Relaxed structures from a DFT study of these cases:
- the reaction ZrI* + F* + HI(g) → ZrI2* + HF(g) at a top Zr atom (originally bonded to already come out onto the surface, 6.4 Å from its site, and has 6 F) on fluorinated monoclinic ZrO2(-111), with 18.0 F per nm²
- the reaction ZrI2* + 2 F* → Zr vacancy + ZrF2I2(g) at a top Zr atom (originally bonded to already come out onto the surface, 6.4 Å from its site, and has 6 F) on fluorinated monoclinic ZrO2(-111), with 18.0 F per nm²
- the reaction Zr* + 4 F* → Zr vacancy + ZrF4(g) at a top Zr atom (originally bonded to already come out onto the surface, 6.4 Å from its site, and has 6 F) on fluorinated monoclinic ZrO2(-111), with 18.0 F per nm²
- the reaction Zr* + 4 F* + 2 HI(g) → Zr vacancy + ZrF2I2(g) + 2 HF(g) at a top Zr atom (originally bonded to already come out onto the surface, 6.4 Å from its site, and has 6 F) on fluorinated monoclinic ZrO2(-111), with 18.0 F per nm²
- a top Zr atom (originally bonded to already come out onto the surface, 6.4 Å from its site, and has 6 F) carrying 1 I (the surface has 1 F fewer) on fluorinated monoclinic ZrO2(-111), with 18.0 F per nm²
- a top Zr atom (originally bonded to already come out onto the surface, 6.4 Å from its site, and has 6 F) carrying 2 I (the surface has 2 F fewer) on fluorinated monoclinic ZrO2(-111), with 18.0 F per nm²

They can include metastable forms and reference structures, such as a clean host or a free molecule. Learned potentials proposed many of the starting structures, and made any amorphous part.

A slab (F46I2O48Zr36), relaxed in r2SCAN+rVV10 with the first 48 atoms held:
132
Lattice="11.9703 0 0 -4.9808 11.1149 0 0 0 30" pbc="T T F"
F 9.416 1.998 6.005
F 3.769 5.708 6.004
F -1.879 9.416 6
F 6.556 1.361 6.582
F 0.907 5.067 6.582
F 7.224 8.771 6.582
F 2.499 2.951 6.812
F 8.819 6.657 6.812
F 3.168 10.36 6.813
F -0.054 2.424 6.918
F 6.268 6.127 6.92
F 0.618 9.832 6.919
F 1.662 0.015 7.116
F 7.983 3.722 7.116
F 2.332 7.427 7.116
F 10.669 0.321 7.457
F 5.018 4.027 7.457
F -0.633 7.733 7.457
Zr 9.733 2.516 7.792
Zr 4.082 6.221 7.793
Zr -1.568 9.925 7.79
O 4.276 0.652 7.855
O -1.375 4.358 7.854
O 4.945 8.062 7.856
Zr 6.382 0.217 8.083
Zr 0.73 3.923 8.081
Zr 7.05 7.628 8.082
Zr 3.832 2.529 8.253
Zr -1.818 6.235 8.253
Zr 4.502 9.94 8.254
F 8.421 0.907 8.529
F 2.77 4.612 8.528
F -2.88 8.319 8.529
Zr 0.496 0.382 8.725
Zr 6.815 4.087 8.724
Zr 1.165 7.793 8.724
F 1.828 2.098 8.913
F 8.149 5.802 8.914
F 2.499 9.507 8.915
O 5.924 2.207 8.965
O 0.273 5.912 8.964
O 6.593 9.617 8.966
O -0.662 2.122 9.224
O 5.658 5.827 9.225
O 0.008 9.533 9.225
O 8.57 3.279 9.473
O 2.92 6.984 9.473
O -2.73 10.69 9.473
O 3.828 2.94 10.208
O -1.819 6.658 10.2
O 4.526 10.384 10.206
O 6.656 0.232 10.506
O 0.973 3.878 10.505
O 7.351 7.655 10.537
O 0.238 0.302 10.832
O 6.556 3.996 10.831
O 0.875 7.729 10.829
Zr 5.558 2.012 11.087
Zr -0.092 5.717 11.124
Zr 6.224 9.422 11.133
O 4.245 0.472 11.326
Zr -0.291 2.341 11.289
Zr 6.022 6.061 11.333
O 4.945 7.861 11.269
O -1.396 4.135 11.374
Zr 0.388 9.773 11.362
O 4.077 5.427 11.528
Zr 2.942 7.23 11.534
Zr -2.681 10.964 11.543
O 9.718 1.735 11.608
Zr 8.608 3.558 11.562
O -1.58 9.149 11.605
Zr 8.432 0.138 11.771
Zr 2.754 3.907 11.793
Zr -2.877 7.566 11.781
O 2.443 9.328 12.039
O 8.058 5.628 12.094
O 1.76 1.89 12.153
O 1.684 5.674 12.151
O 7.29 1.938 12.343
O -3.987 9.402 12.4
O 4.583 3.007 12.665
O -1.208 6.582 12.67
O 5.202 10.34 12.694
F -0.262 2.506 13.41
O 0.487 10.154 13.434
O 5.909 6.163 13.451
O 3.496 7.588 13.555
O 8.731 3.705 13.683
O -2.293 11.094 13.688
O 2.457 3.73 13.926
O -3.257 7.419 13.939
O 8.136 0.007 13.974
F 0.779 7.608 13.96
Zr 7.731 5.46 14.208
Zr 2.192 9.14 14.154
Zr 1.485 1.716 14.263
F 0.09 5.063 14.296
O 0.22 0.105 14.511
Zr 7.777 2.102 14.543
F 6.214 8.751 14.549
F 5.67 1.394 14.598
Zr 4.585 3.362 14.574
Zr -1.132 6.879 14.637
Zr -3.513 9.447 14.619
Zr 5.23 10.738 14.681
O 6.519 3.795 14.822
F 9.835 1.607 14.956
Zr 4.759 6.998 15.061
O -1.482 8.836 15.051
Zr -0.631 10.733 15.186
O 3.988 5.142 15.334
F 3.391 1.85 15.365
F 3.934 9.191 15.426
Zr 1.777 5.114 15.532
F -2.495 5.575 15.486
F 2.53 7.074 15.737
F 0.968 2.984 15.772
F 6.73 6.356 15.773
F 1.121 9.615 15.818
F -2.605 10.813 16.025
F 0.135 6.401 16.23
F 7.665 1.772 16.413
F 7.79 8.933 16.463
F 5.659 10.558 16.68
F 4.794 0.323 16.891
F 2.068 4.676 17.324
I 4.866 7.475 17.979
F 0.838 0.277 18.064
Zr 6.853 9.796 18.347
F -3.85 8.677 19.18
I 5.29 10.64 20.414
